Relaxed structures from a DFT study of these cases:
- MoO2Cl2 adsorbed on a full inhibitor layer of 3-hexyne (bound by hexyne + H* → C6H11*; 2.7 per nm²) on amorphous TiO2 with 4.1 OH per nm²
- the reaction O-H* + MoO2Cl2 → O-MoO2Cl* + HCl at a full inhibitor layer of 3-hexyne (bound by hexyne + H* → C6H11*; 2.7 per nm²) on amorphous TiO2 with 4.1 OH per nm²
- the reaction O-[C6H11]* + MoO2Cl2 → O-MoOCl2(O[C6H11])* at a full inhibitor layer of 3-hexyne (bound by hexyne + H* → C6H11*; 2.7 per nm²) on amorphous TiO2 with 4.1 OH per nm²
- MoO2Cl2 adsorbed on a full inhibitor layer of 3-hexyne (bound by hexyne + H* → C6H11*; 2.7 per nm²), less one molecule per cell, on amorphous TiO2 with 4.1 OH per nm²
- the reaction O-H* + MoO2Cl2 → O-MoO2Cl* + HCl at a full inhibitor layer of 3-hexyne (bound by hexyne + H* → C6H11*; 2.7 per nm²), less one molecule per cell, on amorphous TiO2 with 4.1 OH per nm²
- the reaction O-[C6H11]* + MoO2Cl2 → O-MoOCl2(O[C6H11])* at a full inhibitor layer of 3-hexyne (bound by hexyne + H* → C6H11*; 2.7 per nm²), less one molecule per cell, on amorphous TiO2 with 4.1 OH per nm²

They can include metastable forms and reference structures, such as a clean host or a free molecule. Learned potentials proposed many of the starting structures, and made any amorphous part.

A slab (C24Cl2H46MoO77Ti36), relaxed in r2SCAN+rVV10 with the first 47 atoms held:
186
Lattice="13 0 0 -6.5 11.2583 0 0 0 30" pbc="T T F"
O 7.145 3.862 6
O -3.152 5.491 6.403
O 4.19 3.112 6.476
O 3.922 0.177 6.751
Ti 8.773 4.061 6.781
O -2.293 8.465 6.923
O 9.6 2.466 7.042
Ti 5.65 3.967 7.07
Ti -2.344 6.75 7.475
Ti 3.905 1.723 7.724
O 5.365 5.664 7.66
Ti -2.189 10.043 7.885
O -0.652 6.258 7.987
Ti 9.406 1.253 8.396
O 8.118 4.448 8.43
O 4.618 8.38 8.356
O 4.009 11.092 8.418
O 5.609 2.754 8.466
O 7.615 0.843 8.588
O 2.293 1.978 8.579
O -0.467 9.516 8.633
O -3.709 9.711 8.83
Ti 5.281 6.845 9.042
O 4.681 0.531 9.054
O -3.212 6.684 9.059
O 7.301 7.459 9.077
O 1.489 4.777 9.332
O 6.505 10.214 9.357
Ti 4.756 9.804 9.48
Ti 6.247 1.338 9.596
Ti 8.244 5.801 9.605
Ti 0.101 5.889 9.558
Ti -5.105 9.102 9.731
O 9.809 2.031 9.945
O 3.756 6.204 9.909
Ti 1.299 1.832 10.098
Ti 0.307 9.35 10.187
O 2.165 9.78 10.227
O -0.526 1.768 10.281
O 6.402 5.481 10.282
O 0.693 7.411 10.531
Ti 2.87 4.807 10.566
O -1.097 5.112 10.661
O 4.293 3.589 10.766
O 5.373 8.192 10.752
O -0.17 11.157 10.923
O 1.778 0.325 10.963
O 6.783 2.558 11.079
O 8.886 5.018 11.149
Ti 10.988 1.418 11.195
O -1.402 8.996 11.231
O 1.802 3.087 11.335
O 4.381 10.724 11.27
Ti 5.811 4.25 11.438
O -4.391 8.813 11.442
Ti -2.464 4.944 11.818
Ti 2.664 10.151 11.955
O 10.681 3.049 12.138
O 1.953 5.521 12.102
O 8.766 0.732 12.172
Ti 1.523 7.303 12.299
Ti -2.819 8.586 12.32
O 4.691 5.606 12.351
Ti 5.086 7.525 12.38
O 3.121 8.142 12.356
O 0.928 9.355 12.419
O -2.487 6.764 12.485
Ti -0.737 10.431 12.602
Ti 2.148 0.057 12.726
Ti 7.458 1.868 12.719
O -2.674 10.618 12.771
O 6.805 7.005 12.998
O 11.908 1.189 13.095
Ti 1.849 3.388 13.204
O 6.307 3.866 13.296
O 6.276 0.72 13.487
O 5.451 8.988 13.512
O 2.154 1.631 13.557
O -5.583 10.355 13.667
O -2.215 4.76 13.761
O -1.169 9.003 13.833
Ti -1.489 2.997 13.864
O 0.561 6.894 13.917
O 0.239 3.652 13.954
H 0.31 5.962 14.029
Ti 5.427 10.836 13.993
O -3.783 8.191 14.065
Ti 7.303 8.369 14.054
O 3.47 10.511 14.051
O 8.349 2.614 14.174
O 3.211 4.015 14.226
Ti 4.731 4.967 14.168
Ti -2.954 6.444 14.386
O 4.3 6.697 14.637
H 7.114 0.435 15.009
Ti 7.452 4.189 15.026
O 8.538 5.63 14.998
Ti -0.401 8.243 15.25
O 10.702 2.443 15.357
O 1.293 8.996 15.358
O -1.636 6.847 15.51
O 7.854 0.401 15.646
H 1.002 1.778 15.624
O 5.842 4.744 15.62
Ti 2.687 10.064 15.642
H 4.037 0.629 15.674
O 6.72 8.039 15.722
O 5.804 11.255 15.669
Ti 9.025 1.921 15.942
Ti 4.989 7.52 16.134
O 3.906 8.939 16.402
O -1.31 9.526 16.412
O 8.005 3.282 16.539
C 4.245 0.768 16.737
C 0.785 1.628 16.682
C -0.084 0.404 16.812
H -0.628 3.293 16.803
O 9.846 0.29 16.907
H 5.326 0.834 16.858
H 3.821 1.727 17.037
H 1.744 1.403 17.148
H 1.029 3.7 17.235
C 0.263 2.924 17.308
C -2.242 9.548 17.279
H -2.389 7.465 17.403
H -3.918 10.786 17.405
H 8.368 6.422 17.581
O 4.926 6.557 17.627
C -2.837 10.89 17.569
H 10.591 2.528 17.674
Cl 0.292 7.507 17.881
C -2.68 8.364 17.941
H -4.759 8.883 17.88
H 5.577 10.092 17.884
C 6.237 10.953 17.938
H 5.568 4.157 17.957
H 0.329 10.952 17.957
C 9.509 0.792 18.118
C 9.854 2.084 18.344
H 0.023 2.788 18.364
C -4.091 8.297 18.523
C 8.387 6.867 18.579
H -2.737 11.069 18.647
C 4.909 4.512 18.744
C 4.514 5.792 18.671
H 2.462 10.142 18.849
C 7.192 0.142 18.883
H 6.945 1.206 18.858
H 7.366 6.844 18.964
C 2.202 11.19 19.036
H 8.583 3.592 19.068
H 2.761 6.893 19.125
H 0.97 0.905 19.203
H 9.006 6.245 19.228
C 0.341 0.015 19.265
H -2.056 4.432 19.277
H 4.383 2.561 19.382
H 4.695 8.445 19.412
C 9.377 2.943 19.464
H -4.14 8.754 19.515
C 3.666 6.551 19.64
H -5.498 10.451 19.56
Mo -1.193 8.206 19.739
H 0.163 10.954 19.723
C 4.546 3.549 19.829
H 9.001 0.151 20.063
H 11.629 1.028 20.136
C 10.483 3.815 20.051
H 8.912 2.333 20.243
C 4.403 7.763 20.212
H 3.602 3.828 20.303
O -1.84 9.673 20.283
C 12.292 0.194 20.365
H 6.592 3.159 20.448
H 3.344 5.893 20.447
O -2.061 6.949 20.439
H -1.732 3.211 20.51
H 5.177 10.555 20.462
H 5.308 7.46 20.745
H 10.089 4.489 20.81
C 5.636 3.427 20.899
Cl 0.815 8.244 20.914
H 3.761 8.308 20.905
H 12.768 0.382 21.328
H 5.772 4.378 21.417
H 5.382 2.664 21.638

A slab (C24Cl2H46MoO77Ti36), relaxed in r2SCAN+rVV10 with the first 47 atoms held:
186
Lattice="13 0 0 -6.5 11.2583 0 0 0 30" pbc="T T F"
O 7.145 3.862 6
O -3.152 5.491 6.403
O 4.19 3.112 6.476
O 3.922 0.177 6.751
Ti 8.773 4.061 6.781
O -2.293 8.465 6.923
O 9.6 2.466 7.042
Ti 5.65 3.967 7.07
Ti -2.344 6.75 7.475
Ti 3.905 1.723 7.724
O 5.365 5.664 7.66
Ti -2.189 10.043 7.885
O -0.652 6.258 7.987
Ti 9.406 1.253 8.396
O 8.118 4.448 8.43
O 4.618 8.38 8.356
O 4.009 11.092 8.418
O 5.609 2.754 8.466
O 7.615 0.843 8.588
O 2.293 1.978 8.579
O -0.467 9.516 8.633
O -3.709 9.711 8.83
Ti 5.281 6.845 9.042
O 4.681 0.531 9.054
O -3.212 6.684 9.059
O 7.301 7.459 9.077
O 1.489 4.777 9.332
O 6.505 10.214 9.357
Ti 4.756 9.804 9.48
Ti 6.247 1.338 9.596
Ti 8.244 5.801 9.605
Ti 0.101 5.889 9.558
Ti -5.105 9.102 9.731
O 9.809 2.031 9.945
O 3.756 6.204 9.909
Ti 1.299 1.832 10.098
Ti 0.307 9.35 10.187
O 2.165 9.78 10.227
O -0.526 1.768 10.281
O 6.402 5.481 10.282
O 0.693 7.411 10.531
Ti 2.87 4.807 10.566
O -1.097 5.112 10.661
O 4.293 3.589 10.766
O 5.373 8.192 10.752
O -0.17 11.157 10.923
O 1.778 0.325 10.963
O 6.79 2.575 11.068
Ti 10.987 1.421 11.201
O 8.897 5.04 11.157
O 1.804 3.083 11.339
O -1.383 8.989 11.267
O 4.389 10.723 11.276
Ti 5.807 4.256 11.442
O -4.379 8.767 11.428
Ti -2.456 4.951 11.834
Ti 2.662 10.149 11.964
O 10.691 3.053 12.143
O 1.957 5.515 12.103
O 8.773 0.74 12.165
Ti 1.52 7.299 12.29
O 3.126 8.134 12.35
Ti -2.828 8.575 12.332
O 4.685 5.596 12.364
Ti 5.076 7.513 12.369
O 0.935 9.366 12.443
O -2.439 6.764 12.525
Ti -0.753 10.436 12.605
Ti 2.135 0.064 12.725
Ti 7.468 1.885 12.695
O -2.697 10.617 12.737
O 6.804 6.983 12.991
O 11.888 1.184 13.11
Ti 1.839 3.389 13.208
O 6.321 3.871 13.309
O 6.259 0.764 13.442
O 5.446 8.945 13.531
O 2.126 1.633 13.571
O -5.598 10.327 13.622
O -2.24 4.743 13.782
Ti -1.499 2.992 13.887
O 0.514 6.91 13.861
O -1.178 9.134 13.927
O 0.225 3.663 13.951
H 0.264 5.979 13.98
Ti 7.306 8.342 14.043
O 3.462 10.464 14.011
Ti 5.412 10.804 13.967
O -3.783 8.174 14.057
O 8.377 2.622 14.165
O 3.218 3.996 14.229
Ti 4.734 4.954 14.184
Ti -2.936 6.434 14.43
O 4.277 6.671 14.665
H 7.152 0.418 14.84
Ti 7.458 4.178 15.046
O 8.538 5.606 15.034
Ti -0.398 8.272 15.284
O 10.717 2.443 15.405
H -3.27 10.114 15.442
O 7.868 0.353 15.504
O -1.618 6.83 15.525
O 1.369 8.852 15.504
O 5.851 4.752 15.643
Ti 2.692 10.023 15.628
H 1.287 1.415 15.729
O 6.751 7.998 15.723
O 5.794 11.162 15.653
H 5.208 0.316 15.835
H 3.724 1.264 15.791
Ti 9.015 1.888 15.888
Ti 5.019 7.512 16.118
H -0.049 2.376 16.3
C 4.268 0.501 16.353
O 3.974 8.953 16.371
O 8.023 3.211 16.547
C -3.052 10.474 16.454
C 0.655 1.593 16.605
O -1.081 9.145 16.728
C -0.141 0.341 16.815
O 9.746 0.272 16.894
H -4.011 10.664 16.938
H 0.532 4.849 17.074
C -2.341 9.369 17.179
H 4.506 0.9 17.34
H 2.102 2.96 17.394
H 2.353 6.972 17.423
H -0.14 6.383 17.629
C 1.512 2.112 17.75
O 4.86 6.618 17.683
H 0.379 11.064 17.719
H 8.187 6.748 17.751
H 5.477 10.023 17.786
H 10.762 2.302 17.923
C 6.107 10.896 17.929
C 0.251 5.419 17.963
H 2.21 1.358 18.113
H 5.952 4.187 18.109
H -4.859 9.246 18.112
C 9.529 0.64 18.19
C 2.599 6.242 18.194
C -2.825 8.593 18.162
H 4.482 3.232 18.28
C 3.9 5.995 18.415
H -0.573 4.896 18.455
C 10.07 1.804 18.601
H 0.914 2.463 18.59
H -2.151 7.832 18.55
C 8.198 7.191 18.75
C -4.212 8.601 18.71
H 2.419 9.952 18.708
C 5.189 3.868 18.819
C 0.658 11.22 18.76
C 1.44 5.611 18.902
H 6.889 0.986 19.032
C 2.154 10.98 18.986
H 9.987 4.494 19.13
H 7.171 7.198 19.119
H 8.339 3.89 19.172
H 1.732 4.651 19.335
C 6.498 11.194 19.348
C 4.477 5.07 19.442
H 8.789 6.545 19.402
H 0.061 10.532 19.361
H -5.414 11.152 19.467
O 3.828 0.21 19.645
H -0.296 0.953 19.62
H 5.676 3.267 19.592
C 9.285 3.896 19.715
H 1.118 6.24 19.744
H -4.213 9.011 19.73
C 9.814 2.474 19.909
H 5.197 5.647 20.035
H 2.393 11.085 20.046
H 3.692 4.739 20.122
H 6.154 9.182 20.077
H 4.759 10.248 20.227
C 5.847 10.205 20.308
H 9.105 1.895 20.506
H 10.749 2.516 20.483
H 9.135 4.39 20.676
O 2.769 2.371 20.865
Mo 3.648 0.965 21.131
H 6.12 10.416 21.343
Cl 5.673 1.458 21.991
Cl -3.997 10.871 22.521

A slab (C24Cl2H46MoO77Ti36), relaxed in r2SCAN+rVV10 with the first 47 atoms held:
186
Lattice="13 0 0 -6.5 11.2583 0 0 0 30" pbc="T T F"
O 7.145 3.862 6
O -3.152 5.491 6.403
O 4.19 3.112 6.476
O 3.922 0.177 6.751
Ti 8.773 4.061 6.781
O -2.293 8.465 6.923
O 9.6 2.466 7.042
Ti 5.65 3.967 7.07
Ti -2.344 6.75 7.475
Ti 3.905 1.723 7.724
O 5.365 5.664 7.66
Ti -2.189 10.043 7.885
O -0.652 6.258 7.987
Ti 9.406 1.253 8.396
O 8.118 4.448 8.43
O 4.618 8.38 8.356
O 4.009 11.092 8.418
O 5.609 2.754 8.466
O 7.615 0.843 8.588
O 2.293 1.978 8.579
O -0.467 9.516 8.633
O -3.709 9.711 8.83
Ti 5.281 6.845 9.042
O 4.681 0.531 9.054
O -3.212 6.684 9.059
O 7.301 7.459 9.077
O 1.489 4.777 9.332
O 6.505 10.214 9.357
Ti 4.756 9.804 9.48
Ti 6.247 1.338 9.596
Ti 8.244 5.801 9.605
Ti 0.101 5.889 9.558
Ti -5.105 9.102 9.731
O 9.809 2.031 9.945
O 3.756 6.204 9.909
Ti 1.299 1.832 10.098
Ti 0.307 9.35 10.187
O 2.165 9.78 10.227
O -0.526 1.768 10.281
O 6.402 5.481 10.282
O 0.693 7.411 10.531
Ti 2.87 4.807 10.566
O -1.097 5.112 10.661
O 4.293 3.589 10.766
O 5.373 8.192 10.752
O -0.17 11.157 10.923
O 1.778 0.325 10.963
O 6.784 2.567 11.081
Ti 10.988 1.424 11.199
O 8.895 5.026 11.151
O -1.397 8.992 11.239
O 1.803 3.087 11.334
O 4.385 10.73 11.268
Ti 5.805 4.254 11.444
O -4.392 8.806 11.441
Ti -2.457 4.947 11.828
Ti 2.665 10.152 11.958
O 10.683 3.054 12.15
O 1.947 5.517 12.103
O 8.763 0.735 12.165
O 4.672 5.597 12.348
Ti 1.516 7.298 12.298
O 3.116 8.132 12.345
Ti -2.822 8.585 12.322
Ti 5.076 7.513 12.37
O 0.927 9.358 12.421
O -2.476 6.766 12.496
Ti -0.738 10.432 12.603
Ti 2.149 0.051 12.723
Ti 7.462 1.875 12.713
O -2.676 10.61 12.765
O 6.795 6.98 12.993
O 11.905 1.193 13.105
Ti 1.853 3.386 13.206
O 6.281 3.868 13.317
O 6.265 0.733 13.473
O 2.176 1.63 13.544
O 5.46 8.971 13.488
O -5.587 10.353 13.663
O -2.191 4.77 13.778
Ti -1.491 2.995 13.881
O 0.523 6.877 13.898
O -1.165 9.028 13.863
O 0.242 3.629 13.965
H 0.267 5.946 14.003
Ti 7.296 8.35 14.041
O 3.48 10.484 13.992
Ti 5.425 10.816 13.966
O 8.362 2.642 14.149
O -3.792 8.187 14.055
O 3.201 4.014 14.245
Ti 4.719 4.973 14.172
Ti -2.953 6.45 14.399
O 4.262 6.699 14.626
H 7.134 0.412 14.923
Ti 7.435 4.203 15.035
O 8.549 5.621 15.013
Ti -0.373 8.242 15.252
O 1.354 8.931 15.315
O 10.708 2.441 15.388
O 7.887 0.374 15.546
H 1.072 1.5 15.526
O -1.672 6.907 15.54
O 5.84 4.828 15.633
Ti 2.715 10.031 15.597
O 6.719 8.004 15.705
O 5.75 11.166 15.669
H 4.371 0.854 15.897
Ti 9.018 1.908 15.908
Ti 4.998 7.47 16.131
O 3.949 8.918 16.344
O 7.972 3.255 16.515
O -1.046 9.642 16.452
C 0.901 1.393 16.596
C -0.099 0.287 16.8
H 5.901 0.992 16.762
H -0.47 3.069 16.817
O 9.803 0.24 16.9
C 4.819 1.001 16.883
H 1.235 3.503 16.949
H 1.864 1.088 17.018
H 4.534 1.99 17.243
C 0.496 2.739 17.2
H -2.45 7.769 17.405
C -1.867 9.779 17.412
H 2.932 5 17.598
O 4.869 6.622 17.699
H 8.2 7.18 17.731
H 10.528 2.383 17.844
Cl 0.328 7.338 17.777
C -2.128 11.186 17.864
C 9.256 0.742 18.032
C -2.495 8.66 18.031
H -4.398 9.624 18.028
H 5.33 10.195 17.962
H 1.023 10.77 18.02
C 6.108 10.952 17.968
H 3.306 0.012 18.094
H 0.428 2.683 18.287
C 9.655 1.993 18.371
H 9.776 4.735 18.646
C 3.345 5.093 18.6
H 2.853 2.367 18.707
C 8.281 7.642 18.718
C -3.867 8.898 18.657
H 2.966 9.346 18.748
C 1.751 11.159 18.743
H 4.866 0.044 18.837
C 4.39 5.917 18.752
H 7.269 7.899 19.035
H 1.192 0.568 19.11
H 8.012 3.052 19.192
C 0.263 0.015 19.272
C 9.062 2.852 19.44
H 8.683 6.913 19.419
H 7.699 0.51 19.46
C 2.452 9.999 19.456
C 9.81 4.172 19.582
H 1.614 4.376 19.578
H -3.787 9.356 19.648
C 3.101 2.819 19.669
C 2.7 4.296 19.687
Mo -1.003 8 19.729
H -0.904 1.767 19.841
H 4.178 2.706 19.817
H -2.141 4.009 19.841
H 6.206 6.037 19.81
H 5.134 8.348 19.766
H -5.955 10.332 19.756
C 5.142 6.19 20.018
H 1.731 9.397 20.005
C 12.379 0.796 20.25
H 3.185 10.372 20.172
O -0.958 9.585 20.319
H 9.061 2.313 20.394
H 9.375 4.795 20.362
O -2.286 7.168 20.435
H 11.46 0.251 20.468
H 2.584 2.258 20.452
C 4.911 7.609 20.539
H 2.926 4.724 20.666
H 4.859 5.461 20.777
H 3.869 7.743 20.835
Cl 0.755 6.98 20.868
H -0.095 0.958 21.192
H 5.547 7.819 21.401

A slab (C24H46O75Ti36), relaxed in r2SCAN+rVV10 with the first 47 atoms held:
181
Lattice="13 0 0 -6.5 11.2583 0 0 0 30" pbc="T T F"
O 7.145 3.862 6
O -3.152 5.491 6.403
O 4.19 3.112 6.476
O 3.922 0.177 6.751
Ti 8.773 4.061 6.781
O -2.293 8.465 6.923
O 9.6 2.466 7.042
Ti 5.65 3.967 7.07
Ti -2.344 6.75 7.475
Ti 3.905 1.723 7.724
O 5.365 5.664 7.66
Ti -2.189 10.043 7.885
O -0.652 6.258 7.987
Ti 9.406 1.253 8.396
O 8.118 4.448 8.43
O 4.618 8.38 8.356
O 4.009 11.092 8.418
O 5.609 2.754 8.466
O 7.615 0.843 8.588
O 2.293 1.978 8.579
O -0.467 9.516 8.633
O -3.709 9.711 8.83
Ti 5.281 6.845 9.042
O 4.681 0.531 9.054
O -3.212 6.684 9.059
O 7.301 7.459 9.077
O 1.489 4.777 9.332
O 6.505 10.214 9.357
Ti 4.756 9.804 9.48
Ti 6.247 1.338 9.596
Ti 8.244 5.801 9.605
Ti 0.101 5.889 9.558
Ti -5.105 9.102 9.731
O 9.809 2.031 9.945
O 3.756 6.204 9.909
Ti 1.299 1.832 10.098
Ti 0.307 9.35 10.187
O 2.165 9.78 10.227
O -0.526 1.768 10.281
O 6.402 5.481 10.282
O 0.693 7.411 10.531
Ti 2.87 4.807 10.566
O -1.097 5.112 10.661
O 4.293 3.589 10.766
O 5.373 8.192 10.752
O -0.17 11.157 10.923
O 1.778 0.325 10.963
O 6.787 2.573 11.082
Ti 10.988 1.416 11.194
O 8.894 5.041 11.159
O 1.802 3.084 11.342
O -1.38 8.983 11.269
O 4.385 10.722 11.265
Ti 5.804 4.254 11.441
O -4.386 8.768 11.435
Ti -2.457 4.951 11.831
Ti 2.669 10.144 11.959
O 10.687 3.049 12.137
O 1.955 5.516 12.102
O 8.779 0.734 12.173
O 4.676 5.616 12.338
Ti 1.533 7.305 12.284
O 3.134 8.149 12.338
Ti -2.831 8.578 12.331
Ti 5.087 7.532 12.378
O 0.94 9.359 12.44
O -2.438 6.765 12.52
Ti -0.742 10.424 12.614
Ti 2.148 0.072 12.731
Ti 7.468 1.863 12.704
O -2.691 10.609 12.731
O 6.806 6.987 13.007
O 11.903 1.179 13.093
Ti 1.847 3.393 13.214
O 6.26 3.887 13.327
O 6.264 0.74 13.465
O 5.48 8.984 13.504
O 2.172 1.643 13.572
O -5.564 10.349 13.672
O -2.21 4.744 13.768
Ti -1.502 2.982 13.869
O 0.552 6.917 13.872
O -1.16 9.126 13.94
O 0.234 3.623 13.967
H 0.274 5.993 13.977
O 3.481 10.48 14.027
Ti 5.431 10.824 13.987
O -3.762 8.179 14.071
Ti 7.323 8.35 14.053
O 8.331 2.645 14.156
O 3.204 4.035 14.249
Ti 4.716 4.997 14.15
Ti -2.9 6.438 14.427
O 4.241 6.741 14.589
H 7.127 0.416 14.911
Ti 7.429 4.229 15.028
O 8.586 5.596 15.027
H -2.289 10.991 15.222
Ti -0.367 8.255 15.289
O 10.659 2.429 15.355
O -1.547 6.78 15.504
O 1.387 8.874 15.512
O 7.865 0.366 15.552
O 5.861 4.954 15.605
Ti 2.73 10.026 15.644
O 6.746 7.987 15.717
O 5.806 11.257 15.662
H 1.282 1.514 15.766
Ti 8.969 1.912 15.908
H 3.7 1.14 16.148
Ti 5.015 7.452 16.09
C 4.225 0.186 16.212
O 4.023 8.951 16.338
H 5.266 0.389 16.471
O 7.922 3.249 16.521
H -0.543 3.083 16.667
C -0.08 0.295 16.834
C 0.892 1.44 16.783
O -1.078 9.049 16.766
O 9.795 0.283 16.908
H -3.987 10.38 16.992
H 1.099 3.563 17.082
H 2.203 5.864 17.06
C 0.341 2.794 17.233
C -2.929 10.526 17.235
H 1.739 1.188 17.426
C -2.291 9.163 17.355
H 10.509 2.534 17.664
H 8.103 6.306 17.68
O 4.758 6.581 17.656
H 5.413 10.038 17.839
H 0.656 10.442 17.754
C 6.138 10.84 17.933
H -2.269 7.2 18.038
C -2.843 8.122 17.995
C 9.491 0.77 18.133
C 4.014 5.531 18.107
C 2.54 5.814 18.107
H -4.873 8.787 18.088
H 4.194 2.349 18.165
H -2.916 11.005 18.225
H 0.073 2.781 18.292
H 5.714 4.384 18.336
H 2.673 7.963 18.321
C 9.813 2.067 18.362
C 4.633 4.396 18.455
H 2.006 4.982 18.566
C -4.196 8.122 18.635
C 8.199 6.721 18.686
C 0.799 10.89 18.737
H 6.756 0.581 18.751
C 2.175 7.124 18.806
H 1.097 7.297 18.765
C 4.01 3.123 18.923
H 2.923 3.217 19.001
H 2.81 10.148 19.02
H 8.632 3.641 19.093
H 7.206 6.727 19.139
C 2.277 11.105 19.066
H -5.177 10.957 19.247
H 8.835 6.05 19.269
C -6.266 11.09 19.285
H -1.969 4.293 19.427
C 9.355 2.918 19.494
H 0.341 10.221 19.467
H 0.077 0.875 19.585
H -4.138 8.526 19.657
H 2.482 7.105 19.854
H 8.887 0.221 20.085
H 6.29 9.117 20.059
H 8.811 2.323 20.232
H 5.676 2.548 20.19
C 10.506 3.672 20.158
C 4.588 2.64 20.254
C 6.144 10.162 20.34
H 5.069 10.329 20.443
H 4.183 1.664 20.531
H 11.231 2.98 20.591
H 10.141 4.326 20.951
H 4.365 3.346 21.056
H 6.605 10.32 21.316

A slab (C24H46O75Ti36), relaxed in r2SCAN+rVV10 with the first 47 atoms held:
181
Lattice="13 0 0 -6.5 11.2583 0 0 0 30" pbc="T T F"
O 7.145 3.862 6
O -3.152 5.491 6.403
O 4.19 3.112 6.476
O 3.922 0.177 6.751
Ti 8.773 4.061 6.781
O -2.293 8.465 6.923
O 9.6 2.466 7.042
Ti 5.65 3.967 7.07
Ti -2.344 6.75 7.475
Ti 3.905 1.723 7.724
O 5.365 5.664 7.66
Ti -2.189 10.043 7.885
O -0.652 6.258 7.987
Ti 9.406 1.253 8.396
O 8.118 4.448 8.43
O 4.618 8.38 8.356
O 4.009 11.092 8.418
O 5.609 2.754 8.466
O 7.615 0.843 8.588
O 2.293 1.978 8.579
O -0.467 9.516 8.633
O -3.709 9.711 8.83
Ti 5.281 6.845 9.042
O 4.681 0.531 9.054
O -3.212 6.684 9.059
O 7.301 7.459 9.077
O 1.489 4.777 9.332
O 6.505 10.214 9.357
Ti 4.756 9.804 9.48
Ti 6.247 1.338 9.596
Ti 8.244 5.801 9.605
Ti 0.101 5.889 9.558
Ti -5.105 9.102 9.731
O 9.809 2.031 9.945
O 3.756 6.204 9.909
Ti 1.299 1.832 10.098
Ti 0.307 9.35 10.187
O 2.165 9.78 10.227
O -0.526 1.768 10.281
O 6.402 5.481 10.282
O 0.693 7.411 10.531
Ti 2.87 4.807 10.566
O -1.097 5.112 10.661
O 4.293 3.589 10.766
O 5.373 8.192 10.752
O -0.17 11.157 10.923
O 1.778 0.325 10.963
O 6.784 2.576 11.066
Ti 10.989 1.421 11.199
O 8.903 5.048 11.159
O 1.806 3.084 11.337
O -1.387 8.988 11.28
O 4.389 10.723 11.274
Ti 5.805 4.26 11.443
O -4.391 8.749 11.43
Ti -2.451 4.953 11.839
Ti 2.666 10.134 11.965
O 10.683 3.054 12.149
O 1.957 5.514 12.106
O 8.769 0.724 12.16
Ti 1.515 7.3 12.295
Ti -2.848 8.571 12.335
O 4.683 5.595 12.361
Ti 5.081 7.514 12.371
O 3.127 8.135 12.353
O 0.934 9.358 12.433
O -2.431 6.766 12.534
Ti -0.759 10.418 12.608
Ti 2.137 0.077 12.734
Ti 7.454 1.851 12.675
O -2.707 10.597 12.748
O 6.808 6.982 12.983
O 11.909 1.19 13.09
Ti 1.857 3.402 13.204
O 6.315 3.884 13.316
O 6.246 0.747 13.446
O 5.461 8.955 13.512
O 2.158 1.648 13.575
O -5.584 10.334 13.633
O -2.198 4.753 13.787
Ti -1.484 2.986 13.879
O 0.244 3.656 13.948
O 0.489 6.918 13.85
H 0.225 5.99 13.961
Ti 7.313 8.342 14.035
O -1.145 9.156 13.968
O 3.475 10.483 14.022
Ti 5.407 10.81 13.957
O 8.352 2.599 14.137
O -3.769 8.174 14.067
O 3.232 4.011 14.234
Ti 4.75 4.957 14.18
Ti -2.906 6.435 14.439
O 4.29 6.681 14.646
H 7.163 0.342 14.826
Ti 7.466 4.173 15.036
O 8.564 5.58 15.014
Ti -0.381 8.289 15.324
O 10.711 2.421 15.376
O 1.439 8.803 15.442
O 7.865 0.306 15.506
H 0.756 1.927 15.55
O 5.88 4.775 15.65
O -1.611 6.848 15.563
Ti 2.717 10.005 15.649
H -2.449 10.732 15.582
O 5.828 11.204 15.628
O 6.756 7.957 15.699
H 4.091 1.929 15.784
Ti 9.004 1.858 15.833
H 5.718 1.318 16.114
Ti 5.024 7.487 16.118
O 4.055 8.983 16.357
C 4.691 1.332 16.477
O 8.073 3.181 16.535
C 0.783 1.616 16.592
C -2.371 11.17 16.581
C 0.123 0.266 16.681
O -0.924 9.258 16.74
H 1.844 1.505 16.832
O 9.72 0.316 16.93
H -3.389 11.2 16.979
H -0.849 2.907 17.203
H 4.699 1.842 17.442
H 0.754 3.631 17.363
C -1.561 10.223 17.429
C 0.183 2.706 17.478
H 6.251 9.697 17.601
O 4.877 6.618 17.686
C 6.779 10.64 17.677
H 2.739 5.348 17.917
H 1.684 9.555 17.979
H 10.176 2.524 18.062
C 9.934 0.467 18.281
H 6.745 4.797 18.269
C 4.748 5.471 18.399
H 0.206 2.419 18.532
H 2.785 2.895 18.503
C 3.551 4.869 18.461
H 4.151 9.778 18.631
H 1.622 0.563 18.84
C 10.128 1.698 18.771
C -1.444 10.253 18.767
H -4.59 10.092 18.91
C -5.381 10.853 18.887
C 2.028 9.762 18.998
C 3.391 10.444 19.047
H 3.819 0.699 19.127
C 6.025 5.051 19.056
C 3.211 3.623 19.206
H -0.84 9.475 19.224
H 6.831 7.043 19.367
H 2.058 8.801 19.515
H 1.266 10.39 19.457
H 6.183 1.4 19.592
H 4.11 3.158 19.612
H 5.859 4.142 19.636
C 4.492 0.037 19.674
H 9.281 4.029 19.904
H 1.294 4.332 19.947
C 6.607 6.148 19.949
H 3.668 10.638 20.082
H 12.545 0.28 20.214
C 10.264 2.116 20.197
C -6.186 10.764 20.185
C 5.591 0.87 20.343
C 2.201 3.858 20.331
H 6.317 9.795 20.271
H 11.262 2.545 20.359
H 7.531 5.811 20.419
H 8.207 2.756 20.477
H -2.612 10.819 20.457
C 9.215 3.166 20.57
H 5.903 6.423 20.738
H 1.912 2.916 20.805
H 6.271 0.234 20.914
H 10.184 1.257 20.867
H 5.167 1.604 21.034
H 2.62 4.514 21.096
H -5.538 10.889 21.055
H 9.353 3.518 21.595
